Relaxed structures from a DFT study of an O vacancy holding one H in amorphous In-Zn oxide (In:Zn = 1:2)

They can include metastable forms and reference structures, such as a clean host or a free molecule. Learned potentials proposed many of the starting structures, and made any amorphous part.

A periodic cell (HIn24O83Zn48, charge +1), relaxed in r2SCAN:
156
Lattice="12.6061 0 0 0 12.6061 0 0 0 12.6061" pbc="T T T"
O 4.792 4.624 0.038
Zn 4.904 8.301 0.189
O 12.529 8.344 0.298
Zn 4.255 12.517 0.27
Zn 1.227 11.865 0.438
O 9.542 5.079 0.51
In 8.069 9.978 0.465
O 10.211 10.305 0.535
Zn 11.704 6.606 0.558
In 11.863 1.553 0.939
O 12.531 4.896 0.881
Zn 8.136 3.843 0.996
O 4.233 1.802 1.139
O 6.087 9.548 1.086
Zn 2.514 2.732 1.16
Zn 8.744 0.642 1.495
In 8.66 6.794 1.461
O 1.236 1.268 1.649
O 1.874 7.151 1.732
O 7.508 2.184 1.766
O 0.75 10.667 1.859
In 5.062 5.118 2.023
O 7.189 5.404 1.969
O 4.783 7.231 1.996
Zn 11.361 10.957 2.036
O 7.837 11.515 2.012
O 10.655 0.173 2.099
O 10.653 2.784 2.107
Zn 1.429 5.299 2.089
Zn 0.673 8.71 2.075
O 4.104 11.876 2.14
Zn 5.885 11.132 2.304
O 2.988 4.227 2.422
O 10.635 6.748 2.367
In 11.048 4.686 2.589
O 8.209 8.47 2.697
Zn 2.457 11.114 2.778
Zn 4.378 1.088 2.931
Zn 3.167 7.542 3.109
In 6.203 8.284 3.146
Zn 8.753 10.307 3.345
Zn 1.353 1.108 3.599
Zn 10.73 1.47 3.596
O 2.962 9.422 3.639
O 10.714 9.975 3.618
O 0.26 4.886 3.678
In 7 2.357 3.762
O 5.378 4.05 3.809
Zn 10.962 8.025 3.772
O 0.349 8.211 3.992
O 5.904 10.176 4.063
O 5.729 0.782 4.303
O 3.092 1.821 4.254
O 8.987 1.6 4.396
O 1.422 11.786 4.41
O 12.386 1.734 4.571
In 3.23 4.023 4.608
O 2.793 6.262 4.596
Zn 0.824 6.469 4.743
O 10.343 4.472 4.82
O 5.613 7.271 4.932
In 1.322 9.731 5.088
Zn 4.204 9.933 5.065
O 8.669 10.803 5.219
Zn 6.339 11.719 5.278
In 12.358 3.719 5.467
In 6.252 5.154 5.478
Zn 9.138 0.127 5.589
O 7.305 3.332 5.585
Zn 9.283 3.137 5.724
O 10.506 7.869 5.703
Zn 0.184 0.047 5.803
Zn 9.652 6.056 5.79
In 10.577 10.1 5.808
In 3.804 0.831 5.989
O 1.761 3.662 6.114
O 4.501 11.491 6.186
O 7.794 6.329 6.321
In 3.838 6.928 6.335
O 2.879 8.929 6.319
O 4.393 4.737 6.384
O 0.087 5.807 6.433
O 10.928 12.459 6.353
Zn 6.7 7.99 6.599
O 12.529 10.219 6.567
O 7.452 12.582 6.66
O 1.851 0.544 6.85
Zn 8.081 10.784 7.221
In 7.069 1.917 7.317
Zn 11.469 7.077 7.301
O 6.522 9.745 7.271
O 4.93 1.832 7.447
O 11.986 2.771 7.444
O 9.18 2.344 7.477
Zn 1.32 2.25 7.712
O 5.477 6.977 7.703
O 10.04 5.702 7.767
Zn 10.708 1.166 7.854
In 1.459 5.104 7.879
O 9.834 10.171 7.891
Zn 4.864 10.494 7.924
O 2.659 6.777 8.148
O 6.779 3.975 8.246
Zn 8.051 5.687 8.192
Zn 2.035 8.706 8.153
In 4.609 3.815 8.38
Zn 10.948 4.127 8.485
Zn 2.234 12.191 8.505
O 0.005 8.041 8.571
In 11.984 10.077 8.649
O 2.528 3.543 8.729
O 3.86 9.175 9.064
O 1.412 10.496 9.137
O 4.104 11.843 9.193
H 8.015 8.475 9.345
O 12.559 4.905 9.435
O 1.511 1.118 9.492
O 7.18 1.272 9.487
In 4.518 7.273 9.498
Zn 9.033 9.711 9.641
O 10.865 0.492 9.722
Zn 5.197 0.745 9.656
In 7.815 3.265 9.881
O 4.558 5.258 10
O 9.832 3.695 10.115
Zn 12.604 6.824 10.067
O 7.929 5.779 10.17
O 4.605 2.48 10.301
Zn 2.682 2.346 10.354
O 10.875 9.92 10.407
Zn 0.037 0.858 10.556
In 3.098 10.397 10.595
Zn 7.68 7.672 10.742
Zn 10.217 2.013 10.924
Zn 7.554 0.126 11.082
O 8.288 10.917 11.078
Zn 9.648 5.422 11.165
O 1.603 6.146 11.243
Zn 6.131 5.387 11.306
O 11.074 6.736 11.267
O 5.817 7.403 11.265
Zn 3.247 5.007 11.436
In 0.34 4.335 11.477
In 10.361 11.696 11.493
O 11.984 2.492 11.658
O 5.784 0.409 11.805
O 7.169 3.633 11.807
O 2.182 3.387 11.928
O 3.256 8.775 11.904
O 2.725 11.918 11.923
Zn 10.808 8.717 11.991
O 9.185 0.822 12.101
O 12.216 12.457 12.181
In 5.48 2.517 12.259
Zn 1.786 7.681 12.427
O 8.711 8.065 12.355

A periodic cell (HIn24O83Zn48, charge +1), relaxed in HSE06:
156
Lattice="12.6061 0 0 0 12.6061 0 0 0 12.6061" pbc="T T T"
O 4.796 4.63 0.037
Zn 4.905 8.315 0.182
O 12.523 8.341 0.308
Zn 1.159 11.587 0.271
Zn 4.194 12.538 0.262
O 9.535 5.093 0.506
Zn 11.678 6.604 0.547
In 8.076 9.993 0.454
O 10.212 10.326 0.52
O 12.545 4.919 0.882
In 11.933 1.538 0.966
Zn 8.114 3.859 0.977
O 4.238 1.815 1.121
O 6.108 9.545 1.078
Zn 2.534 2.775 1.168
Zn 8.764 0.642 1.504
In 8.661 6.797 1.463
O 1.249 1.399 1.729
O 1.882 7.163 1.743
O 7.561 2.2 1.797
O 7.178 5.425 1.932
O 0.739 10.647 1.852
In 5.069 5.133 2.018
O 4.789 7.24 2.005
Zn 11.341 10.965 2.05
O 7.851 11.5 2.005
O 10.682 0.192 2.1
O 10.711 2.796 2.097
Zn 1.432 5.318 2.111
Zn 0.665 8.691 2.096
O 4.094 11.882 2.125
Zn 5.88 11.124 2.293
O 3.009 4.263 2.439
O 10.627 6.73 2.375
In 11.072 4.686 2.589
O 8.204 8.437 2.729
Zn 2.433 11.142 2.776
Zn 4.379 1.091 2.921
Zn 3.173 7.558 3.117
In 6.205 8.281 3.144
Zn 8.743 10.283 3.351
Zn 1.363 1.17 3.642
Zn 10.742 1.503 3.587
O 2.941 9.443 3.636
O 10.71 9.96 3.621
O 0.256 4.901 3.689
In 7.031 2.349 3.767
O 5.394 4.071 3.799
Zn 10.959 8.012 3.781
O 0.347 8.21 4.013
O 5.904 10.169 4.052
O 5.772 0.771 4.233
O 3.131 1.829 4.283
O 9.011 1.595 4.413
O 1.399 11.787 4.413
O 12.38 1.752 4.607
In 3.251 4.035 4.612
O 2.801 6.271 4.605
O 10.353 4.459 4.838
Zn 0.835 6.469 4.767
O 5.618 7.267 4.923
Zn 4.199 9.942 5.046
In 1.319 9.738 5.087
O 8.696 10.799 5.222
Zn 6.325 11.745 5.254
In 12.36 3.735 5.478
In 6.253 5.145 5.468
Zn 9.16 0.121 5.606
O 7.299 3.321 5.583
Zn 9.278 3.126 5.736
O 10.497 7.854 5.708
Zn 0.174 0.06 5.799
Zn 9.646 6.042 5.804
In 10.577 10.072 5.81
In 3.786 0.831 6.011
O 1.762 3.681 6.094
O 4.499 11.504 6.164
O 7.784 6.299 6.321
In 3.843 6.926 6.329
O 2.876 8.928 6.304
O 4.407 4.737 6.377
O 10.939 12.455 6.391
O 0.09 5.801 6.452
Zn 6.695 7.975 6.584
O 12.516 10.175 6.565
O 7.452 12.581 6.643
O 1.851 0.545 6.858
Zn 8.077 10.774 7.192
In 7.066 1.902 7.313
Zn 11.463 7.069 7.308
O 6.527 9.728 7.276
O 4.938 1.843 7.414
O 11.986 2.789 7.45
O 9.162 2.333 7.49
Zn 1.311 2.252 7.706
O 5.469 6.971 7.685
O 10.036 5.696 7.78
Zn 10.701 1.174 7.873
In 1.46 5.101 7.88
O 9.838 10.156 7.885
Zn 4.87 10.487 7.905
O 2.66 6.764 8.125
Zn 2.035 8.69 8.137
Zn 8.046 5.666 8.2
O 6.78 3.953 8.262
In 4.616 3.805 8.366
Zn 10.958 4.134 8.512
Zn 2.217 12.192 8.525
O 0.001 8.028 8.583
In 11.986 10.05 8.641
O 2.536 3.543 8.697
O 3.865 9.148 9.048
O 1.409 10.48 9.131
O 4.103 11.826 9.176
H 8.014 8.488 9.362
O 1.5 1.125 9.495
O 7.172 1.252 9.481
O 12.579 4.892 9.461
In 4.534 7.258 9.472
Zn 9.042 9.731 9.643
Zn 5.196 0.723 9.681
O 10.855 0.521 9.752
In 7.819 3.225 9.874
O 4.553 5.253 9.978
O 9.813 3.69 10.129
Zn 12.599 6.81 10.084
O 7.911 5.788 10.178
Zn 2.67 2.369 10.33
O 4.594 2.474 10.275
O 10.889 9.955 10.4
Zn 0.025 0.884 10.565
In 3.124 10.368 10.557
Zn 7.665 7.675 10.763
Zn 10.228 2.033 10.98
Zn 7.537 0.132 11.102
O 8.286 10.926 11.085
Zn 9.629 5.43 11.165
O 5.789 7.406 11.246
Zn 6.127 5.38 11.285
O 1.604 6.154 11.255
O 11.054 6.758 11.263
Zn 3.254 5.021 11.428
In 0.358 4.336 11.502
In 10.351 11.719 11.488
O 11.999 2.497 11.694
O 5.745 0.413 11.787
O 7.152 3.601 11.785
O 2.194 3.4 11.916
O 3.243 8.807 11.923
O 2.706 11.861 11.889
Zn 10.818 8.742 11.982
O 9.17 0.82 12.105
In 5.447 2.526 12.224
O 12.217 12.451 12.181
Zn 1.787 7.685 12.44
O 8.699 8.078 12.375

A periodic cell (HIn24O83Zn48, net moment 1 μB), relaxed in r2SCAN:
156
Lattice="12.6061 0 0 0 12.6061 0 0 0 12.6061" pbc="T T T"
Zn 4.902 8.285 0.13
O 12.495 8.334 0.329
Zn 4.185 12.533 0.303
In 8.083 9.896 0.436
O 10.194 10.283 0.444
Zn 1.194 11.809 0.444
O 9.54 5.032 0.497
Zn 11.631 6.625 0.601
Zn 8.133 3.775 0.891
O 12.514 4.922 0.895
In 11.918 1.519 1.007
O 4.271 1.83 1.136
O 6.079 9.519 1.065
Zn 2.518 2.71 1.155
Zn 8.834 0.557 1.486
In 8.646 6.724 1.494
O 1.286 1.254 1.696
O 7.59 2.105 1.702
O 1.832 7.141 1.758
O 7.184 5.286 1.942
O 4.763 7.172 1.931
O 0.762 10.642 1.882
O 7.825 11.482 1.943
In 5.053 5.061 1.965
Zn 11.348 10.882 1.954
O 10.695 0.124 2.12
Zn 1.425 5.285 2.089
Zn 0.623 8.687 2.123
O 4.116 11.875 2.138
O 10.684 2.725 2.174
Zn 5.893 11.12 2.304
O 2.99 4.219 2.381
O 10.604 6.684 2.442
In 11.065 4.638 2.612
O 8.185 8.414 2.694
Zn 2.492 11.064 2.777
Zn 4.418 1.098 2.934
Zn 3.172 7.52 3.079
In 6.166 8.282 3.056
Zn 8.831 10.313 3.23
O 10.674 9.93 3.476
O 2.912 9.365 3.644
Zn 1.399 1.03 3.661
Zn 10.792 1.366 3.662
In 7.171 2.147 3.697
O 5.318 3.955 3.747
O 0.285 4.835 3.687
Zn 10.908 8.086 3.827
O 0.294 8.164 4.038
O 5.791 10.1 4.033
O 5.818 0.658 4.22
O 3.153 1.78 4.281
O 1.62 11.78 4.447
O 9.064 1.406 4.496
O 12.445 1.67 4.603
In 3.256 3.984 4.6
O 2.816 6.227 4.574
Zn 0.843 6.432 4.733
O 5.686 7.159 4.821
O 10.388 4.296 4.866
In 1.227 9.724 5.097
Zn 4.129 9.943 5.086
O 8.39 10.835 5.051
Zn 6.496 11.62 5.238
In 6.254 5.082 5.273
O 7.412 3.329 5.397
In 12.414 3.647 5.464
O 10.343 7.685 5.707
Zn 9.296 12.44 5.725
Zn 9.371 2.92 5.779
Zn 9.66 5.811 5.828
Zn 0.16 12.448 5.943
In 3.775 0.654 5.976
O 1.814 3.668 6.124
O 7.784 6.058 6.344
In 3.854 6.958 6.285
O 2.839 8.91 6.296
In 9.049 9.283 6.271
O 4.7 11.384 6.282
O 4.479 4.804 6.394
O 0.085 5.785 6.42
Zn 6.84 7.809 6.375
O 10.951 0.123 6.54
O 7.489 0.175 6.575
O 0.101 10.51 6.61
O 1.872 0.531 6.883
In 6.925 2.094 7.049
O 4.862 1.875 7.292
Zn 11.459 7.031 7.298
O 12.013 2.852 7.485
O 5.464 7.453 7.585
Zn 1.332 2.234 7.712
O 9.052 2.455 7.668
O 10.05 5.679 7.818
In 1.471 5.125 7.87
O 9.803 10.145 7.947
Zn 10.704 1.315 7.983
O 2.709 6.775 8.117
Zn 2.017 8.748 8.134
Zn 4.941 10.469 8.104
Zn 8.076 5.573 8.235
O 6.731 3.882 8.286
Zn 7.433 12.03 8.305
In 4.563 3.773 8.352
O 6.858 10.282 8.358
O 0.008 8.029 8.499
In 11.885 10.077 8.488
Zn 2.12 12.136 8.527
Zn 11.014 4.168 8.57
O 2.504 3.548 8.745
O 3.808 9.184 9.116
O 1.363 10.459 9.19
O 3.999 11.849 9.229
In 4.546 7.303 9.435
H 8.469 8.152 9.409
Zn 8.518 9.788 9.411
O 7.17 0.958 9.465
O 1.463 1.125 9.499
O 0.006 4.95 9.467
In 7.975 2.979 9.694
Zn 5.116 0.645 9.8
O 10.818 0.606 9.808
O 4.589 5.276 9.903
Zn 0.001 6.876 10.056
O 9.885 3.684 10.166
O 7.912 5.729 10.174
O 4.59 2.442 10.258
Zn 2.65 2.335 10.359
O 11.033 9.968 10.373
Zn 0.026 0.873 10.611
In 2.993 10.395 10.629
Zn 7.692 7.643 10.736
Zn 10.248 2.062 11.115
O 8.251 10.875 11.073
Zn 6.203 5.297 11.151
Zn 9.631 5.414 11.164
O 1.652 6.178 11.249
O 5.812 7.405 11.198
Zn 7.519 0.064 11.304
O 11.09 6.712 11.269
Zn 3.293 5.034 11.381
In 10.366 11.649 11.382
In 0.371 4.383 11.511
O 7.253 3.424 11.633
O 12.041 2.52 11.746
O 5.716 0.381 11.809
O 2.228 3.42 11.925
Zn 10.846 8.731 11.86
O 2.672 11.974 11.92
O 3.208 8.845 12.007
O 9.189 0.767 12.118
In 5.485 2.516 12.211
O 12.191 12.46 12.213
O 8.685 7.971 12.382
O 4.89 4.618 12.543
Zn 1.755 7.697 12.463

A periodic cell (HIn24O83Zn48, net moment 1 μB), relaxed in HSE06:
156
Lattice="12.6061 0 0 0 12.6061 0 0 0 12.6061" pbc="T T T"
Zn 4.903 8.305 0.137
O 12.499 8.322 0.339
Zn 1.118 11.556 0.268
Zn 4.132 12.542 0.306
In 8.086 9.91 0.42
O 10.19 10.296 0.412
O 9.529 5.047 0.494
Zn 11.591 6.625 0.583
Zn 8.109 3.792 0.878
O 12.517 4.948 0.889
In 11.994 1.502 1.019
O 4.272 1.837 1.127
O 6.098 9.524 1.074
Zn 2.535 2.749 1.17
Zn 8.875 0.534 1.467
In 8.634 6.72 1.51
O 7.675 2.108 1.715
O 1.299 1.373 1.787
O 1.844 7.154 1.77
O 7.161 5.295 1.907
O 4.763 7.189 1.946
O 0.751 10.618 1.854
O 7.853 11.461 1.934
In 5.041 5.085 1.963
Zn 11.328 10.885 1.952
O 10.733 0.138 2.109
Zn 1.415 5.308 2.104
Zn 0.618 8.67 2.142
O 4.099 11.874 2.131
O 10.759 2.734 2.165
Zn 5.898 11.139 2.322
O 2.987 4.253 2.391
O 10.592 6.666 2.441
In 11.087 4.64 2.605
O 8.177 8.364 2.755
Zn 2.454 11.093 2.769
Zn 4.427 1.092 2.932
Zn 3.172 7.537 3.098
In 6.164 8.283 3.058
Zn 8.808 10.272 3.247
O 10.661 9.91 3.452
Zn 10.842 1.389 3.641
O 2.893 9.391 3.643
Zn 1.413 1.072 3.716
In 7.281 2.062 3.69
O 0.277 4.854 3.698
O 5.272 4.027 3.752
Zn 10.907 8.074 3.828
O 5.799 10.087 4.036
O 5.924 0.581 4.063
O 0.294 8.166 4.059
O 3.208 1.77 4.321
O 1.567 11.778 4.444
O 9.138 1.402 4.519
In 3.262 4.005 4.601
O 2.818 6.243 4.594
O 12.447 1.679 4.664
Zn 0.848 6.435 4.758
O 5.689 7.155 4.819
O 10.398 4.299 4.875
In 1.238 9.722 5.1
Zn 4.127 9.959 5.067
O 8.41 10.821 5.079
Zn 6.503 11.622 5.231
O 7.4 3.304 5.347
In 6.248 5.071 5.261
In 12.415 3.664 5.471
O 10.344 7.679 5.709
Zn 9.311 12.439 5.738
Zn 9.375 2.933 5.783
Zn 9.657 5.812 5.833
In 3.742 0.664 6.031
Zn 0.144 12.419 5.954
O 1.814 3.683 6.104
O 7.775 6.022 6.334
In 3.868 6.955 6.288
O 2.856 8.907 6.284
In 9.086 9.279 6.274
O 4.688 11.416 6.254
O 4.492 4.807 6.404
O 0.088 5.778 6.442
Zn 6.845 7.779 6.358
O 7.481 0.216 6.544
O 10.949 0.065 6.608
O 0.112 10.471 6.619
O 1.856 0.526 6.905
In 6.926 2.128 7.03
O 4.875 1.892 7.272
Zn 11.455 7.027 7.309
O 12.002 2.866 7.487
O 5.471 7.442 7.58
Zn 1.308 2.236 7.712
O 9.034 2.463 7.665
O 10.044 5.678 7.823
In 1.471 5.129 7.875
Zn 10.694 1.328 7.986
O 9.826 10.039 7.986
O 2.714 6.767 8.104
Zn 2.033 8.741 8.119
Zn 4.943 10.479 8.081
Zn 8.076 5.57 8.238
In 4.56 3.776 8.341
O 6.726 3.873 8.292
O 6.86 10.339 8.315
Zn 7.427 12.087 8.277
O 0.011 8.011 8.511
In 11.907 10.049 8.49
Zn 11.012 4.176 8.591
Zn 2.108 12.14 8.561
O 2.504 3.549 8.714
O 3.845 9.168 9.096
O 1.397 10.432 9.182
O 4.005 11.847 9.215
In 4.562 7.288 9.417
H 8.381 8.15 9.412
Zn 8.445 9.789 9.385
O 7.166 0.969 9.479
O 1.45 1.133 9.508
O 0.015 4.936 9.489
In 7.957 2.976 9.7
Zn 5.112 0.64 9.818
O 10.8 0.64 9.822
O 4.576 5.271 9.891
Zn 12.604 6.862 10.073
O 4.574 2.441 10.242
O 9.855 3.679 10.173
O 7.894 5.728 10.178
Zn 2.637 2.359 10.339
O 11.149 10.039 10.395
Zn 0 0.902 10.607
In 3.035 10.361 10.593
Zn 7.668 7.628 10.779
O 8.247 10.873 11.059
Zn 10.247 2.078 11.151
Zn 6.181 5.292 11.151
Zn 9.615 5.424 11.165
O 5.775 7.395 11.195
Zn 7.497 0.06 11.308
O 1.643 6.178 11.26
O 11.056 6.755 11.257
Zn 3.288 5.044 11.377
In 10.353 11.669 11.359
In 0.383 4.379 11.53
O 7.219 3.409 11.627
O 5.688 0.384 11.81
O 12.042 2.528 11.77
Zn 10.9 8.776 11.842
O 2.229 3.426 11.916
O 2.662 11.9 11.9
O 3.207 8.845 11.995
O 9.174 0.754 12.104
In 5.447 2.521 12.188
O 12.191 12.464 12.204
O 8.633 7.973 12.422
Zn 1.762 7.693 12.477
O 4.873 4.616 12.551

A periodic cell (HIn24O83Zn48, charge -1), relaxed in r2SCAN:
156
Lattice="12.6061 0 0 0 12.6061 0 0 0 12.6061" pbc="T T T"
Zn 4.907 8.299 0.128
O 12.501 8.343 0.318
Zn 4.209 12.525 0.292
O 10.215 10.276 0.429
O 9.531 5.025 0.502
In 8.1 9.881 0.465
Zn 1.217 11.858 0.456
Zn 11.628 6.643 0.61
Zn 8.118 3.773 0.911
O 12.501 4.932 0.892
In 11.917 1.53 1.001
O 4.272 1.832 1.131
Zn 2.516 2.71 1.143
O 6.08 9.526 1.059
Zn 8.849 0.535 1.47
In 8.647 6.723 1.494
O 1.289 1.244 1.683
O 7.616 2.089 1.721
O 1.836 7.148 1.752
O 7.176 5.292 1.943
O 4.767 7.179 1.929
O 0.798 10.645 1.865
Zn 11.381 10.886 1.913
In 5.043 5.067 1.967
O 7.845 11.478 1.953
O 10.714 0.125 2.108
Zn 1.41 5.296 2.087
Zn 0.614 8.693 2.119
O 4.136 11.88 2.128
O 10.696 2.728 2.183
Zn 5.91 11.111 2.309
O 2.963 4.214 2.368
O 10.604 6.696 2.442
In 11.049 4.648 2.615
O 8.181 8.435 2.653
Zn 2.522 11.055 2.769
Zn 4.438 1.106 2.927
Zn 3.174 7.515 3.082
In 6.176 8.263 3.086
Zn 8.871 10.307 3.259
O 10.72 9.92 3.412
O 2.937 9.363 3.646
Zn 1.416 1.022 3.654
Zn 10.814 1.355 3.659
In 7.234 2.043 3.719
O 5.277 3.954 3.732
O 0.273 4.84 3.683
Zn 10.909 8.1 3.873
O 0.312 8.165 4.029
O 5.799 10.092 4.029
O 5.818 0.615 4.225
O 3.168 1.767 4.278
O 1.64 11.777 4.438
O 9.119 1.388 4.537
O 12.466 1.669 4.596
In 3.235 3.976 4.589
O 2.8 6.218 4.57
Zn 0.831 6.433 4.736
O 5.65 7.113 4.815
O 10.374 4.304 4.862
O 8.435 10.869 5.041
In 1.25 9.718 5.085
Zn 4.159 9.919 5.104
Zn 6.549 11.588 5.244
In 6.23 5.026 5.265
O 7.374 3.252 5.394
In 12.393 3.652 5.459
O 10.355 7.694 5.71
Zn 9.35 2.943 5.788
Zn 9.641 5.848 5.817
Zn 9.371 12.39 5.763
Zn 0.196 12.447 5.94
In 3.81 0.637 5.971
O 1.793 3.657 6.111
O 7.759 5.946 6.315
In 3.856 6.928 6.283
O 2.854 8.897 6.291
In 8.843 9.217 6.342
O 4.735 11.369 6.292
O 4.447 4.755 6.384
O 0.079 5.782 6.419
Zn 6.845 7.776 6.368
O 11.011 0.127 6.583
O 7.531 0.167 6.591
O 0.142 10.51 6.605
O 1.899 0.533 6.872
In 6.934 2.069 7.093
O 4.867 1.84 7.324
Zn 11.447 7.059 7.265
O 12.013 2.875 7.487
O 5.475 7.322 7.591
Zn 1.334 2.236 7.686
O 9.064 2.486 7.682
O 10.036 5.704 7.821
In 1.456 5.123 7.866
O 9.744 10.227 7.916
Zn 10.71 1.346 7.99
O 2.686 6.777 8.111
Zn 1.999 8.759 8.122
Zn 4.943 10.504 8.13
Zn 8.048 5.585 8.212
In 4.554 3.769 8.35
O 6.711 3.869 8.298
Zn 7.513 12.031 8.312
In 11.831 10.096 8.44
O 12.593 8.048 8.486
Zn 2.098 12.135 8.519
Zn 10.994 4.195 8.559
O 6.796 10.372 8.604
O 2.494 3.549 8.736
O 3.8 9.185 9.097
O 1.342 10.462 9.187
O 3.966 11.87 9.235
In 4.536 7.302 9.424
Zn 8.527 9.805 9.437
O 7.183 0.995 9.466
O 1.44 1.132 9.48
O 12.6 4.96 9.466
H 8.553 8.172 9.466
In 7.971 3.016 9.715
Zn 5.131 0.649 9.768
O 10.81 0.618 9.811
O 4.57 5.274 9.909
Zn 12.588 6.889 10.035
O 9.888 3.701 10.179
O 7.9 5.726 10.162
Zn 2.633 2.33 10.346
O 4.571 2.439 10.25
O 11.019 9.971 10.347
Zn 0.017 0.877 10.607
In 2.979 10.399 10.616
Zn 7.687 7.649 10.727
Zn 10.242 2.072 11.115
O 8.275 10.886 11.12
Zn 6.186 5.313 11.154
Zn 9.618 5.432 11.169
O 1.641 6.185 11.246
O 5.809 7.406 11.191
Zn 7.52 0.058 11.291
O 11.09 6.714 11.272
Zn 3.275 5.039 11.379
In 10.369 11.651 11.378
In 0.357 4.398 11.507
O 12.039 2.529 11.743
O 7.236 3.446 11.654
O 5.722 0.397 11.794
Zn 10.851 8.735 11.839
O 2.213 3.419 11.914
O 2.686 11.982 11.915
O 3.212 8.847 11.99
O 9.193 0.779 12.116
In 5.463 2.526 12.192
O 12.197 12.465 12.211
O 8.687 7.959 12.378
O 4.869 4.625 12.546
Zn 1.757 7.706 12.458

A periodic cell (HIn24O83Zn48, charge -1), relaxed in HSE06:
156
Lattice="12.6061 0 0 0 12.6061 0 0 0 12.6061" pbc="T T T"
Zn 4.911 8.32 0.135
O 12.502 8.331 0.328
Zn 1.142 11.598 0.276
Zn 4.156 12.536 0.297
O 10.212 10.292 0.397
O 9.52 5.042 0.493
In 8.103 9.894 0.453
Zn 11.586 6.642 0.592
Zn 8.097 3.79 0.896
O 12.506 4.958 0.887
In 11.996 1.514 1.014
O 4.276 1.84 1.124
O 6.097 9.539 1.064
Zn 2.534 2.746 1.161
Zn 8.89 0.516 1.454
In 8.635 6.72 1.505
O 7.704 2.096 1.733
O 1.306 1.356 1.769
O 1.844 7.162 1.766
O 0.784 10.623 1.841
O 7.155 5.301 1.908
O 4.768 7.198 1.943
Zn 11.357 10.892 1.912
O 7.876 11.46 1.943
In 5.032 5.094 1.964
O 10.753 0.142 2.1
Zn 1.403 5.319 2.103
Zn 0.603 8.676 2.14
O 4.118 11.877 2.121
O 10.775 2.738 2.175
Zn 5.918 11.132 2.329
O 2.962 4.249 2.379
O 10.59 6.676 2.443
In 11.073 4.651 2.614
O 8.171 8.393 2.697
Zn 2.485 11.082 2.763
Zn 4.449 1.095 2.927
Zn 3.174 7.532 3.101
In 6.175 8.263 3.092
Zn 8.851 10.271 3.278
O 10.708 9.896 3.383
Zn 10.861 1.382 3.642
O 2.917 9.388 3.646
Zn 1.431 1.064 3.704
In 7.339 1.967 3.709
O 5.236 4.024 3.735
O 0.268 4.859 3.696
Zn 10.905 8.089 3.879
O 5.804 10.079 4.03
O 5.933 0.533 4.056
O 0.311 8.169 4.053
O 3.225 1.756 4.319
O 1.595 11.777 4.436
O 9.189 1.382 4.561
In 3.24 3.995 4.593
O 2.8 6.233 4.59
O 12.471 1.679 4.654
Zn 0.837 6.437 4.762
O 5.649 7.108 4.813
O 10.386 4.306 4.871
In 1.262 9.717 5.089
Zn 4.157 9.934 5.085
O 8.454 10.855 5.066
Zn 6.56 11.587 5.233
O 7.364 3.228 5.343
In 6.224 5.018 5.256
In 12.396 3.668 5.468
O 10.358 7.686 5.714
Zn 9.351 2.956 5.79
Zn 9.636 5.85 5.82
Zn 9.384 12.385 5.776
In 3.767 0.644 6.027
Zn 0.182 12.423 5.951
O 1.795 3.668 6.095
O 7.753 5.903 6.305
In 3.869 6.925 6.285
O 2.871 8.894 6.28
O 4.721 11.402 6.264
O 4.457 4.755 6.39
O 0.082 5.773 6.442
Zn 6.851 7.75 6.358
In 8.845 9.199 6.357
O 11.011 0.076 6.645
O 7.519 0.202 6.565
O 0.164 10.479 6.618
O 1.879 0.528 6.899
In 6.931 2.1 7.064
O 4.876 1.857 7.301
Zn 11.441 7.053 7.273
O 12.002 2.887 7.49
O 5.48 7.297 7.586
Zn 1.311 2.239 7.687
O 9.042 2.488 7.676
O 10.03 5.7 7.826
In 1.456 5.127 7.874
O 9.768 10.151 7.94
Zn 10.699 1.357 7.99
O 2.689 6.769 8.099
Zn 2.009 8.753 8.107
Zn 4.941 10.512 8.102
Zn 8.048 5.583 8.213
In 4.551 3.771 8.339
O 6.704 3.856 8.302
Zn 7.495 12.086 8.292
In 11.844 10.069 8.436
O 12.591 8.032 8.496
Zn 10.993 4.202 8.58
O 6.797 10.418 8.562
Zn 2.083 12.138 8.558
O 2.494 3.55 8.709
O 3.836 9.167 9.076
O 1.374 10.434 9.185
O 3.972 11.866 9.22
In 4.55 7.286 9.406
Zn 8.475 9.81 9.413
O 7.177 1 9.484
O 1.43 1.141 9.492
O 0.003 4.946 9.49
H 8.496 8.173 9.474
In 7.953 3.007 9.714
Zn 5.124 0.642 9.793
O 10.789 0.652 9.825
O 4.558 5.267 9.897
Zn 12.584 6.876 10.05
O 4.557 2.436 10.239
O 9.855 3.695 10.183
O 7.881 5.729 10.163
Zn 2.622 2.357 10.331
O 11.118 10.038 10.362
Zn 12.594 0.911 10.6
In 3.023 10.363 10.579
Zn 7.663 7.64 10.764
Zn 6.167 5.308 11.15
O 8.27 10.885 11.107
Zn 10.241 2.09 11.153
Zn 9.601 5.441 11.166
O 5.775 7.4 11.185
Zn 7.499 0.056 11.301
O 1.634 6.186 11.257
O 11.057 6.755 11.26
Zn 3.273 5.048 11.377
In 10.354 11.672 11.355
In 0.37 4.395 11.528
O 7.208 3.429 11.644
O 5.694 0.399 11.799
O 12.04 2.538 11.768
Zn 10.903 8.78 11.821
O 2.215 3.427 11.909
O 2.679 11.91 11.892
O 3.211 8.847 11.982
O 9.18 0.768 12.103
In 5.432 2.53 12.173
O 12.196 12.469 12.198
O 8.638 7.963 12.414
Zn 1.763 7.702 12.473
O 4.857 4.624 12.553
